Relaxed structures from a DFT study of SiH3(NMe2) adsorbed on TiN(111), with a full layer of NH in the places of the next N

They can include metastable forms and reference structures, such as a clean host or a free molecule. Learned potentials proposed many of the starting structures, and made any amorphous part.

A slab (C2H21N49O12SiTi48), relaxed in r2SCAN+rVV10 with the first 48 atoms held:
133
Lattice="10.3475 0 0 -5.1737 8.9612 0 0 0 31" pbc="T T F"
O 1.725 0 5
O 6.898 0 5
O -0.862 1.494 5
O 4.311 1.494 5
O 1.725 2.987 5
O 6.898 2.987 5
O -0.862 4.481 5
O 4.311 4.481 5
O -3.449 5.974 5
O 1.725 5.974 5
O -0.862 7.468 5
O 4.311 7.468 5
Ti 3.449 0 5.95
Ti 8.623 0 5.95
Ti 0.862 1.494 5.95
Ti 6.036 1.494 5.95
Ti -1.725 2.987 5.95
Ti 3.449 2.987 5.95
Ti 0.862 4.481 5.95
Ti 6.036 4.481 5.95
Ti -1.725 5.974 5.95
Ti 3.449 5.974 5.95
Ti -4.311 7.468 5.95
Ti 0.862 7.468 5.95
N 0 0 7.17
N 5.174 0 7.17
N 2.587 1.494 7.17
N 7.761 1.494 7.17
N 0 2.987 7.17
N 5.174 2.987 7.17
N -2.587 4.481 7.17
N 2.587 4.481 7.17
N 0 5.974 7.17
N 5.174 5.974 7.17
N -2.587 7.468 7.17
N 2.587 7.468 7.17
Ti 1.725 0 8.389
Ti 6.898 0 8.389
Ti -0.862 1.494 8.389
Ti 4.311 1.494 8.389
Ti 1.725 2.987 8.389
Ti 6.898 2.987 8.389
Ti -0.862 4.481 8.389
Ti 4.311 4.481 8.389
Ti -3.449 5.974 8.389
Ti 1.725 5.974 8.389
Ti -0.862 7.468 8.389
Ti 4.311 7.468 8.389
N 3.449 0 9.612
N 8.623 0 9.61
N 0.863 1.493 9.611
N 6.036 1.494 9.61
N -1.724 2.987 9.61
N 3.449 2.987 9.611
N 0.863 4.481 9.61
N 6.036 4.481 9.61
N -1.724 5.975 9.611
N 3.449 5.974 9.61
N -4.311 7.468 9.611
N 0.862 7.468 9.611
Ti 0 0.001 10.836
Ti 5.175 0.002 10.836
Ti 2.587 1.495 10.839
Ti 7.761 1.494 10.832
Ti 0.001 2.988 10.833
Ti 5.174 2.988 10.834
Ti -2.586 4.48 10.833
Ti 2.586 4.482 10.836
Ti 0.001 5.975 10.834
Ti 5.173 5.974 10.835
Ti -2.586 7.469 10.839
Ti 2.587 7.468 10.833
N 6.898 0 12.049
N -0.862 1.494 12.05
N 6.898 2.987 12.049
N -0.862 4.482 12.05
N 1.725 0.001 12.056
N 4.311 1.493 12.054
N 1.724 2.988 12.052
N 4.311 4.481 12.051
N -3.449 5.974 12.05
N 1.725 5.974 12.052
N -0.863 7.469 12.053
N 4.312 7.467 12.051
Ti 3.45 0.002 13.297
Ti 8.618 0.004 13.277
Ti 0.864 1.497 13.288
Ti 6.037 1.501 13.281
Ti -1.721 2.988 13.278
Ti 3.455 2.995 13.282
Ti 0.866 4.481 13.284
Ti 6.04 4.488 13.281
Ti -1.722 5.977 13.286
Ti 3.451 5.98 13.285
Ti -4.308 7.473 13.29
Ti 0.862 7.468 13.282
N 5.177 0.002 14.354
N 10.342 0.002 14.351
N 2.587 1.497 14.36
N 7.76 1.495 14.355
N 0 2.988 14.358
N 5.176 2.99 14.357
N -2.586 4.481 14.351
N 2.588 4.482 14.358
N 0 5.974 14.357
N 5.175 5.977 14.358
N -2.587 7.468 14.351
N 2.586 7.47 14.357
H 2.585 1.531 15.374
H 7.756 1.489 15.37
H -0.017 2.989 15.373
H 5.179 2.991 15.371
H 7.758 4.434 15.363
H 2.582 4.475 15.372
H -0.015 5.947 15.371
H 5.179 5.944 15.372
H -2.592 7.41 15.368
H 2.579 7.457 15.371
H 0.041 8.947 15.366
H 5.119 8.947 15.362
H 1.387 0.096 16.949
H 3.772 0.075 16.989
H -1.407 5.139 17.385
H 6.491 5.154 17.352
H 5.643 7.624 17.433
N -2.619 7.428 17.542
H -0.527 7.59 17.512
C -3.824 8.227 17.665
C -1.407 8.208 17.709
Si -2.637 5.757 17.945
H -1.312 8.636 18.717
H -3.95 8.653 18.672
H -2.659 5.464 19.412

A slab (C2H21N49O12SiTi48), relaxed in r2SCAN+rVV10 with the first 48 atoms held:
133
Lattice="10.3475 0 0 -5.1737 8.9612 0 0 0 31" pbc="T T F"
O 1.725 0 5
O 6.898 0 5
O -0.862 1.494 5
O 4.311 1.494 5
O 1.725 2.987 5
O 6.898 2.987 5
O -0.862 4.481 5
O 4.311 4.481 5
O -3.449 5.974 5
O 1.725 5.974 5
O -0.862 7.468 5
O 4.311 7.468 5
Ti 3.449 0 5.95
Ti 8.623 0 5.95
Ti 0.862 1.494 5.95
Ti 6.036 1.494 5.95
Ti -1.725 2.987 5.95
Ti 3.449 2.987 5.95
Ti 0.862 4.481 5.95
Ti 6.036 4.481 5.95
Ti -1.725 5.974 5.95
Ti 3.449 5.974 5.95
Ti -4.311 7.468 5.95
Ti 0.862 7.468 5.95
N 0 0 7.17
N 5.174 0 7.17
N 2.587 1.494 7.17
N 7.761 1.494 7.17
N 0 2.987 7.17
N 5.174 2.987 7.17
N -2.587 4.481 7.17
N 2.587 4.481 7.17
N 0 5.974 7.17
N 5.174 5.974 7.17
N -2.587 7.468 7.17
N 2.587 7.468 7.17
Ti 1.725 0 8.389
Ti 6.898 0 8.389
Ti -0.862 1.494 8.389
Ti 4.311 1.494 8.389
Ti 1.725 2.987 8.389
Ti 6.898 2.987 8.389
Ti -0.862 4.481 8.389
Ti 4.311 4.481 8.389
Ti -3.449 5.974 8.389
Ti 1.725 5.974 8.389
Ti -0.862 7.468 8.389
Ti 4.311 7.468 8.389
N 3.449 0 9.611
N 8.623 0.001 9.61
N 0.862 1.494 9.61
N 6.036 1.494 9.611
N -1.725 2.988 9.611
N 3.45 2.987 9.611
N 0.862 4.481 9.611
N 6.037 4.48 9.612
N -1.725 5.974 9.611
N 3.45 5.974 9.609
N -4.311 7.467 9.61
N 0.862 7.469 9.61
Ti 0.003 0.001 10.832
Ti 5.173 0 10.835
Ti 2.586 1.495 10.834
Ti 7.761 1.496 10.837
Ti 0.002 2.989 10.835
Ti 5.175 2.986 10.839
Ti -2.585 4.481 10.84
Ti 2.589 4.482 10.833
Ti -0.001 5.977 10.834
Ti 5.173 5.976 10.834
Ti -2.587 7.468 10.835
Ti 2.587 7.466 10.83
N 6.896 0.001 12.048
N -0.861 1.496 12.05
N 1.725 5.975 12.049
N 4.312 7.468 12.048
N 1.725 0.001 12.051
N 4.313 1.494 12.053
N 1.725 2.988 12.05
N 6.9 2.986 12.059
N -0.863 4.48 12.054
N 4.311 4.482 12.051
N -3.449 5.975 12.052
N -0.862 7.468 12.052
Ti 3.453 0.006 13.283
Ti 8.628 -0.001 13.269
Ti 0.862 1.494 13.284
Ti 6.042 1.501 13.298
Ti 3.445 2.993 13.282
Ti 8.621 2.988 13.301
Ti 0.862 4.486 13.279
Ti 6.037 4.486 13.283
Ti -1.719 5.982 13.286
Ti 3.452 5.977 13.283
Ti -4.307 7.47 13.283
Ti 0.867 7.474 13.281
N 2.589 7.472 14.35
N -0.002 0.002 14.351
N 5.177 0.001 14.359
N 2.586 1.496 14.357
N 7.762 1.491 14.352
N 0.002 2.988 14.355
N 5.169 2.991 14.356
N -2.586 4.486 14.359
N 2.586 4.483 14.356
N 0.003 5.977 14.356
N 5.174 5.976 14.358
N -2.586 7.47 14.357
H 7.83 1.32 15.352
H 2.581 1.482 15.371
H 0.031 2.988 15.368
H 5.129 3.005 15.369
H 2.578 4.483 15.371
H 7.736 4.507 15.373
H 0.005 5.972 15.37
H 5.16 5.98 15.372
H -2.599 7.466 15.372
H 2.569 7.453 15.363
H -0.007 8.943 15.372
H 5.154 8.937 15.365
H 6.352 1.999 16.939
H 8.648 2.859 16.86
H -0.372 1.838 17.426
H 4.829 8.182 17.434
N 8.072 0.961 17.536
H 6.054 0.394 17.62
C 8.939 2.125 17.62
H 2.529 7.35 17.558
C 6.669 1.292 17.715
Si 3.485 8.384 18.032
H -1.454 2.614 18.605
H 6.466 1.746 18.697
H 3.625 8.214 19.512

A slab (C2H21N49O12SiTi48), relaxed in r2SCAN+rVV10 with the first 48 atoms held:
133
Lattice="10.3475 0 0 -5.1737 8.9612 0 0 0 31" pbc="T T F"
O 1.725 0 5
O 6.898 0 5
O -0.862 1.494 5
O 4.311 1.494 5
O 1.725 2.987 5
O 6.898 2.987 5
O -0.862 4.481 5
O 4.311 4.481 5
O -3.449 5.974 5
O 1.725 5.974 5
O -0.862 7.468 5
O 4.311 7.468 5
Ti 3.449 0 5.95
Ti 8.623 0 5.95
Ti 0.862 1.494 5.95
Ti 6.036 1.494 5.95
Ti -1.725 2.987 5.95
Ti 3.449 2.987 5.95
Ti 0.862 4.481 5.95
Ti 6.036 4.481 5.95
Ti -1.725 5.974 5.95
Ti 3.449 5.974 5.95
Ti -4.311 7.468 5.95
Ti 0.862 7.468 5.95
N 0 0 7.17
N 5.174 0 7.17
N 2.587 1.494 7.17
N 7.761 1.494 7.17
N 0 2.987 7.17
N 5.174 2.987 7.17
N -2.587 4.481 7.17
N 2.587 4.481 7.17
N 0 5.974 7.17
N 5.174 5.974 7.17
N -2.587 7.468 7.17
N 2.587 7.468 7.17
Ti 1.725 0 8.389
Ti 6.898 0 8.389
Ti -0.862 1.494 8.389
Ti 4.311 1.494 8.389
Ti 1.725 2.987 8.389
Ti 6.898 2.987 8.389
Ti -0.862 4.481 8.389
Ti 4.311 4.481 8.389
Ti -3.449 5.974 8.389
Ti 1.725 5.974 8.389
Ti -0.862 7.468 8.389
Ti 4.311 7.468 8.389
N 3.449 0 9.61
N 8.623 0.001 9.61
N 0.862 1.494 9.611
N 6.036 1.494 9.611
N -1.724 2.987 9.612
N 3.449 2.987 9.611
N 0.861 4.481 9.611
N 6.036 4.481 9.611
N -1.725 5.974 9.611
N 3.449 5.974 9.61
N -4.311 7.468 9.61
N 0.862 7.468 9.61
Ti 0.001 0.001 10.833
Ti 5.173 0.002 10.834
Ti 2.588 1.495 10.835
Ti 7.762 1.493 10.836
Ti 0.001 2.988 10.838
Ti 5.173 2.988 10.835
Ti -2.586 4.481 10.839
Ti 2.587 4.481 10.833
Ti 0.001 5.975 10.837
Ti 5.174 5.976 10.833
Ti -2.587 7.471 10.835
Ti 2.587 7.468 10.832
N 6.898 0.001 12.049
N 4.312 4.48 12.05
N 4.312 7.468 12.049
N 1.725 0 12.051
N -0.863 1.495 12.053
N 4.311 1.494 12.052
N 1.725 2.988 12.052
N 6.899 2.987 12.053
N -0.862 4.48 12.056
N -3.449 5.975 12.051
N 1.725 5.974 12.05
N -0.863 7.468 12.051
Ti 3.453 0.003 13.285
Ti 8.628 0.002 13.281
Ti 0.865 1.492 13.281
Ti 6.037 1.501 13.283
Ti -1.723 2.994 13.298
Ti 3.448 2.99 13.284
Ti 0.864 4.485 13.288
Ti 6.038 4.485 13.286
Ti -1.722 5.977 13.289
Ti 3.448 5.978 13.278
Ti -4.308 7.468 13.281
Ti 0.868 7.477 13.278
N 5.176 0.001 14.357
N 2.587 1.494 14.357
N 7.76 1.491 14.353
N 0.002 2.986 14.36
N 5.173 2.989 14.357
N -2.587 4.482 14.351
N 2.587 4.482 14.358
N 0.004 5.979 14.351
N 5.173 5.974 14.351
N -2.585 7.467 14.358
N 2.588 7.469 14.355
N -5.173 8.959 14.357
H 7.729 1.446 15.365
H 2.583 1.483 15.372
H 0.035 2.95 15.373
H 5.156 2.996 15.371
H 2.596 4.476 15.373
H 7.716 4.497 15.369
H 0.014 6.009 15.364
H 5.135 5.981 15.363
H -2.615 7.46 15.372
H 2.585 7.455 15.37
H 5.174 8.938 15.371
H -0.006 8.955 15.371
H 8.533 2.632 16.979
H -0.606 4.688 16.955
H 5.158 4.593 17.378
H 6.405 6.701 17.363
H 6.837 2.595 17.48
N 7.745 4.486 17.541
H -1.385 6.192 17.462
C 7.81 3.043 17.694
C -1.306 5.124 17.677
Si 6.309 5.339 17.947
H 8.12 2.736 18.704
H -0.876 5.003 18.683
H 6.064 5.495 19.414

A slab (C2H21N49O12SiTi48), relaxed in r2SCAN+rVV10 with the first 48 atoms held:
133
Lattice="10.3475 0 0 -5.1737 8.9612 0 0 0 31" pbc="T T F"
O 1.725 0 5
O 6.898 0 5
O -0.862 1.494 5
O 4.311 1.494 5
O 1.725 2.987 5
O 6.898 2.987 5
O -0.862 4.481 5
O 4.311 4.481 5
O -3.449 5.974 5
O 1.725 5.974 5
O -0.862 7.468 5
O 4.311 7.468 5
Ti 3.449 0 5.95
Ti 8.623 0 5.95
Ti 0.862 1.494 5.95
Ti 6.036 1.494 5.95
Ti -1.725 2.987 5.95
Ti 3.449 2.987 5.95
Ti 0.862 4.481 5.95
Ti 6.036 4.481 5.95
Ti -1.725 5.974 5.95
Ti 3.449 5.974 5.95
Ti -4.311 7.468 5.95
Ti 0.862 7.468 5.95
N 0 0 7.17
N 5.174 0 7.17
N 2.587 1.494 7.17
N 7.761 1.494 7.17
N 0 2.987 7.17
N 5.174 2.987 7.17
N -2.587 4.481 7.17
N 2.587 4.481 7.17
N 0 5.974 7.17
N 5.174 5.974 7.17
N -2.587 7.468 7.17
N 2.587 7.468 7.17
Ti 1.725 0 8.389
Ti 6.898 0 8.389
Ti -0.862 1.494 8.389
Ti 4.311 1.494 8.389
Ti 1.725 2.987 8.389
Ti 6.898 2.987 8.389
Ti -0.862 4.481 8.389
Ti 4.311 4.481 8.389
Ti -3.449 5.974 8.389
Ti 1.725 5.974 8.389
Ti -0.862 7.468 8.389
Ti 4.311 7.468 8.389
N 3.45 0.001 9.61
N 8.623 0.001 9.611
N 0.862 1.494 9.611
N 6.037 1.494 9.611
N -1.724 2.987 9.612
N 3.449 2.987 9.61
N 0.861 4.48 9.612
N 6.036 4.48 9.61
N -1.724 5.974 9.611
N 3.449 5.974 9.61
N -4.311 7.468 9.609
N 0.862 7.468 9.61
Ti 5.174 0 10.834
Ti 2.588 1.496 10.835
Ti 7.762 1.494 10.838
Ti 0 2.987 10.84
Ti 5.173 2.987 10.834
Ti -2.585 4.479 10.839
Ti 2.588 4.48 10.833
Ti 0 5.975 10.838
Ti 5.173 5.978 10.831
Ti -2.588 7.471 10.833
Ti 2.587 7.468 10.833
Ti -5.172 8.96 10.833
N 4.311 4.48 12.048
N -3.45 5.976 12.047
N 4.313 7.468 12.049
N 1.725 0 12.051
N 6.899 0 12.05
N -0.863 1.496 12.055
N 4.311 1.493 12.052
N 1.725 2.987 12.053
N 6.901 2.986 12.055
N -0.863 4.479 12.058
N 1.725 5.974 12.05
N -0.862 7.469 12.051
Ti 3.454 0.001 13.284
Ti 8.63 0.002 13.278
Ti 0.865 1.491 13.281
Ti 6.037 1.501 13.284
Ti -1.726 2.998 13.312
Ti 3.446 2.988 13.286
Ti 0.864 4.485 13.288
Ti 6.034 4.484 13.274
Ti -1.718 5.978 13.283
Ti 3.45 5.977 13.278
Ti -4.307 7.466 13.286
Ti 0.871 7.477 13.282
N 5.176 0.001 14.357
N 2.587 1.492 14.357
N 7.761 1.491 14.358
N 0.003 2.985 14.361
N 5.172 2.99 14.354
N -2.59 4.485 14.351
N 2.588 4.482 14.358
N 0.005 5.98 14.351
N 5.177 5.972 14.352
N -2.584 7.464 14.357
N 2.59 7.469 14.355
N -5.172 8.959 14.357
H 7.755 1.415 15.369
H 2.581 1.475 15.371
H 0.03 2.94 15.374
H 5.165 2.991 15.368
H 2.593 4.477 15.373
H 7.634 4.601 15.354
H 5.137 5.95 15.365
H 0.016 5.994 15.364
H -2.609 7.462 15.371
H 2.596 7.451 15.37
H 5.177 8.936 15.371
H -0.006 8.955 15.372
H -0.957 4.536 16.824
H 7.566 2.889 16.921
H -1.246 6.176 17.416
H -3.569 7.394 17.396
N 7.452 4.886 17.541
H 6.023 3.353 17.648
C -1.463 5.122 17.602
H 4.997 5.723 17.574
C 7.104 3.487 17.715
Si 6.355 6.118 18.027
H -1.033 4.845 18.576
H 7.439 3.088 18.684
H 6.285 6.353 19.502

A slab (C2H21N49O12SiTi48), relaxed in rev-vdW-DF2 with the first 48 atoms held:
133
Lattice="10.362 0 0 -5.181 8.9737 0 0 0 31.0434" pbc="T T F"
O 1.727 0 5.007
O 6.908 0 5.007
O -0.863 1.496 5.007
O 4.317 1.496 5.007
O 1.727 2.991 5.007
O 6.908 2.991 5.007
O -0.863 4.487 5.007
O 4.317 4.487 5.007
O -3.454 5.982 5.007
O 1.727 5.982 5.007
O -0.863 7.479 5.007
O 4.317 7.479 5.007
Ti 3.454 0 5.958
Ti 8.635 0 5.958
Ti 0.863 1.496 5.958
Ti 6.045 1.496 5.958
Ti -1.727 2.991 5.958
Ti 3.454 2.991 5.958
Ti 0.863 4.487 5.958
Ti 6.045 4.487 5.958
Ti -1.727 5.982 5.958
Ti 3.454 5.982 5.958
Ti -4.317 7.479 5.958
Ti 0.863 7.479 5.958
N 0 0 7.18
N 5.181 0 7.18
N 2.591 1.496 7.18
N 7.772 1.496 7.18
N 0 2.991 7.18
N 5.181 2.991 7.18
N -2.591 4.487 7.18
N 2.591 4.487 7.18
N 0 5.982 7.18
N 5.181 5.982 7.18
N -2.591 7.479 7.18
N 2.591 7.479 7.18
Ti 1.727 0 8.401
Ti 6.908 0 8.401
Ti -0.863 1.496 8.401
Ti 4.317 1.496 8.401
Ti 1.727 2.991 8.401
Ti 6.908 2.991 8.401
Ti -0.863 4.487 8.401
Ti 4.317 4.487 8.401
Ti -3.454 5.982 8.401
Ti 1.727 5.982 8.401
Ti -0.863 7.479 8.401
Ti 4.317 7.479 8.401
N 3.454 0.001 9.624
N 8.635 0 9.623
N 0.864 1.496 9.624
N 6.044 1.496 9.623
N -1.726 2.992 9.623
N 3.454 2.992 9.624
N 0.864 4.487 9.624
N 6.045 4.488 9.623
N -1.727 5.984 9.624
N 3.454 5.983 9.623
N -4.317 7.479 9.624
N 0.863 7.479 9.624
Ti 7.773 1.497 10.849
Ti 0.001 2.993 10.849
Ti 5.181 2.993 10.85
Ti 2.591 7.479 10.849
Ti 0.001 0.002 10.851
Ti 5.183 0.003 10.851
Ti 2.591 1.499 10.852
Ti -2.589 4.488 10.85
Ti 2.591 4.489 10.851
Ti 0.001 5.984 10.851
Ti 5.181 5.983 10.851
Ti -2.59 7.48 10.854
N 1.728 0.001 12.07
N 6.908 0.001 12.066
N -0.863 1.497 12.066
N 4.317 1.496 12.068
N 1.727 2.992 12.068
N 6.908 2.992 12.065
N -0.863 4.489 12.067
N 4.318 4.488 12.067
N -3.453 5.984 12.068
N 1.728 5.983 12.068
N -0.863 7.479 12.069
N 4.318 7.478 12.067
Ti 3.455 0.002 13.306
Ti 8.632 0.003 13.294
Ti 0.865 1.498 13.302
Ti 6.047 1.502 13.297
Ti -1.723 2.992 13.294
Ti 3.459 2.998 13.297
Ti 0.867 4.487 13.298
Ti 6.048 4.493 13.296
Ti -1.726 5.987 13.305
Ti 3.455 5.987 13.3
Ti -4.314 7.481 13.304
Ti 0.863 7.479 13.298
N 5.183 0.002 14.379
N 10.359 0.001 14.378
N 2.592 1.498 14.384
N 7.772 1.497 14.382
N 0 2.992 14.384
N 5.183 2.994 14.383
N -2.589 4.487 14.377
N 2.592 4.488 14.383
N 0 5.983 14.383
N 5.182 5.985 14.383
N -2.59 7.479 14.377
N 2.59 7.48 14.383
H 2.589 1.529 15.407
H 7.769 1.491 15.406
H -0.012 2.992 15.408
H 5.185 2.997 15.407
H 7.767 4.446 15.399
H 2.586 4.482 15.407
H -0.007 5.958 15.407
H 5.183 5.958 15.406
H -2.593 7.471 15.406
H 2.585 7.47 15.407
H 0.027 8.968 15.401
H 5.143 8.965 15.4
H 1.38 0.283 17.113
H 3.806 0.276 17.119
H -1.369 5.308 17.418
H 6.527 5.316 17.411
N -2.594 7.604 17.606
H -0.492 7.768 17.569
H 5.668 7.784 17.57
C -3.805 8.39 17.799
C -1.377 8.38 17.801
Si -2.602 5.916 18.001
H -3.904 8.778 18.833
H -1.274 8.763 18.837
H -2.607 5.623 19.476

A slab (C2H21N49O12SiTi48), relaxed in vdW-DF2 with the first 48 atoms held:
133
Lattice="10.6041 0 0 -5.3021 9.1834 0 0 0 31.7688" pbc="T T F"
O 1.768 0 5.124
O 7.069 0 5.124
O -0.883 1.531 5.124
O 4.418 1.531 5.124
O 1.768 3.061 5.124
O 7.069 3.061 5.124
O -0.883 4.592 5.124
O 4.418 4.592 5.124
O -3.535 6.122 5.124
O 1.768 6.122 5.124
O -0.883 7.653 5.124
O 4.418 7.653 5.124
Ti 3.534 0 6.098
Ti 8.837 0 6.098
Ti 0.883 1.531 6.098
Ti 6.186 1.531 6.098
Ti -1.768 3.061 6.098
Ti 3.534 3.061 6.098
Ti 0.883 4.592 6.098
Ti 6.186 4.592 6.098
Ti -1.768 6.122 6.098
Ti 3.534 6.122 6.098
Ti -4.418 7.653 6.098
Ti 0.883 7.653 6.098
N 0 0 7.348
N 5.302 0 7.348
N 2.651 1.531 7.348
N 7.953 1.531 7.348
N 0 3.061 7.348
N 5.302 3.061 7.348
N -2.651 4.592 7.348
N 2.651 4.592 7.348
N 0 6.122 7.348
N 5.302 6.122 7.348
N -2.651 7.653 7.348
N 2.651 7.653 7.348
Ti 1.768 0 8.597
Ti 7.069 0 8.597
Ti -0.883 1.531 8.597
Ti 4.418 1.531 8.597
Ti 1.768 3.061 8.597
Ti 7.069 3.061 8.597
Ti -0.883 4.592 8.597
Ti 4.418 4.592 8.597
Ti -3.535 6.122 8.597
Ti 1.768 6.122 8.597
Ti -0.883 7.653 8.597
Ti 4.418 7.653 8.597
N 3.535 0.001 9.848
N 8.837 0 9.847
N 0.884 1.53 9.848
N 6.186 1.531 9.847
N -1.767 3.061 9.847
N 3.535 3.062 9.848
N 0.884 4.592 9.848
N 6.186 4.593 9.847
N -1.767 6.123 9.848
N 3.535 6.123 9.847
N -4.418 7.653 9.848
N 0.883 7.653 9.848
Ti 0 0.002 11.104
Ti 5.305 0.003 11.104
Ti 2.652 1.534 11.104
Ti 7.954 1.532 11.101
Ti 0.001 3.062 11.101
Ti 5.303 3.062 11.102
Ti -2.65 4.592 11.102
Ti 2.651 4.594 11.104
Ti 0.001 6.123 11.103
Ti 5.301 6.123 11.104
Ti -2.65 7.654 11.105
Ti 2.652 7.653 11.102
N 1.767 0.001 12.347
N 7.07 0 12.345
N -0.883 1.531 12.345
N 4.418 1.531 12.347
N 1.767 3.062 12.347
N 7.069 3.061 12.344
N -0.883 4.592 12.345
N 4.418 4.592 12.346
N -3.535 6.122 12.346
N 1.768 6.122 12.347
N -0.883 7.653 12.347
N 4.419 7.652 12.346
Ti 3.536 0.002 13.618
Ti 8.835 0.002 13.61
Ti 0.886 1.532 13.617
Ti 6.188 1.537 13.614
Ti -1.763 3.061 13.609
Ti 3.54 3.067 13.613
Ti 0.887 4.592 13.614
Ti 6.189 4.597 13.612
Ti -1.767 6.126 13.619
Ti 3.535 6.126 13.616
Ti -4.416 7.656 13.618
Ti 0.883 7.654 13.615
N 5.303 0.001 14.693
N 10.602 0 14.693
N 2.652 1.531 14.697
N 7.953 1.531 14.695
N 0 3.061 14.697
N 5.304 3.063 14.696
N -2.65 4.591 14.69
N 2.652 4.592 14.697
N -0.001 6.122 14.697
N 5.303 6.124 14.696
N -2.651 7.653 14.687
N 2.65 7.654 14.697
H 7.953 1.528 15.715
H 2.653 1.551 15.716
H -0.008 3.062 15.716
H 5.306 3.067 15.716
H 2.648 4.587 15.716
H 7.955 4.559 15.708
H -0.007 6.102 15.717
H 5.305 6.103 15.716
H 2.648 7.649 15.716
H -2.654 7.653 15.709
H 0.017 9.182 15.711
H 5.278 9.179 15.711
H 3.91 0.222 17.525
H 1.465 0.291 17.509
H -1.51 5.457 17.808
H 6.649 5.529 17.799
N -2.664 7.788 18.011
H -0.552 7.912 17.97
H 5.84 8.04 17.977
C -1.412 8.544 18.203
C -3.866 8.621 18.198
Si -2.717 6.088 18.391
H -1.299 8.92 19.231
H -3.951 9.016 19.222
H -2.732 5.779 19.851
